Relaxed structures: Pnma ZrGe(001) on P-3m1 SiTe2(10-10)

1 cell of ZrGe(001) on 1 of SiTe2(10-10), with [010] along [1-210]; the film is strained by −3.0% and −4.2% in the plane and +2.0% along its normal. The learned potential PET-MAD placed the film on the substrate, for up to three pairs of terminations. DFT then relaxed up to 6 Å on each side of the interface, with the rest of the substrate held and the rest of the film rigid, and the same atoms of each slab alone.

The interface (10 Ge, 4 Si, 8 Te and 10 Zr atoms), relaxed in r2SCAN+rVV10:
32
Lattice="3.7859 0 0 0 6.7827 0 0 0 40.32" pbc="T T F"
Te 3.025 1.323 7.249
Si 1.135 0.646 8.778
Te 0.443 5.193 9.718
Te 1.764 1.764 10.978
Si 0.058 6.726 12.01
Te 1.893 5.172 13.091
Te 0 1.61 14.183
Si 1.943 6.757 15.227
Te 0.062 5.157 16.335
Te 1.949 1.564 17.634
Si 0.066 6.573 18.516
Te 1.956 4.595 19.295
Zr 1.964 0.507 20.55
Ge 0.074 2.45 20.934
Zr 1.967 3.96 22.125
Ge 0.073 5.919 22.061
Zr 0.072 1.65 23.629
Ge 1.965 6.533 23.68
Ge 1.965 3.176 24.8
Zr 0.072 5.074 24.969
Zr 1.965 0.616 26.363
Ge 0.072 2.508 26.491
Ge 0.072 5.901 27.584
Zr 1.965 4.011 27.712
Zr 0.072 1.657 29.098
Ge 1.965 6.532 29.213
Ge 1.964 3.115 30.392
Zr 0.071 5.03 30.454
Zr 1.967 0.609 31.814
Ge 0.074 2.412 32.428
Zr 1.964 4.196 33.035
Ge 0.072 6.011 33.126

The slab of P-3m1 SiTe2(10-10) alone (4 Si and 8 Te atoms), relaxed in r2SCAN+rVV10:
12
Lattice="3.7859 0 0 0 6.7827 0 0 0 25.92" pbc="T T F"
Te 3.025 1.323 6.577
Si 1.135 0.646 8.106
Te 0.443 5.193 9.046
Te 1.764 1.764 10.306
Si 0.058 6.726 11.338
Te 1.893 5.172 12.418
Te 0 1.61 13.511
Si 1.902 0.041 14.62
Te 0.078 5.033 15.59
Te 1.372 1.569 16.852
Si 0.656 6.16 17.797
Te 2.552 5.438 19.302

The strained slab of Pnma ZrGe(001) alone (10 Ge and 10 Zr atoms), relaxed in r2SCAN+rVV10:
20
Lattice="3.7859 0 0 0 6.7827 0 0 0 25.6" pbc="T T F"
Ge 0.058 2.685 6.613
Zr 1.951 0.849 6.761
Ge 0.058 5.839 7.466
Zr 1.95 4.005 8.045
Zr 0.058 1.669 9.333
Ge 1.95 6.561 9.421
Ge 1.951 3.169 10.645
Zr 0.058 5.112 10.681
Zr 1.951 0.63 12.125
Ge 0.058 2.522 12.253
Ge 0.057 5.914 13.347
Zr 1.95 4.024 13.474
Zr 0.057 1.671 14.86
Ge 1.951 6.545 14.976
Ge 1.949 3.129 16.155
Zr 0.057 5.043 16.217
Zr 1.952 0.623 17.576
Ge 0.059 2.425 18.19
Zr 1.949 4.209 18.797
Ge 0.057 6.024 18.889
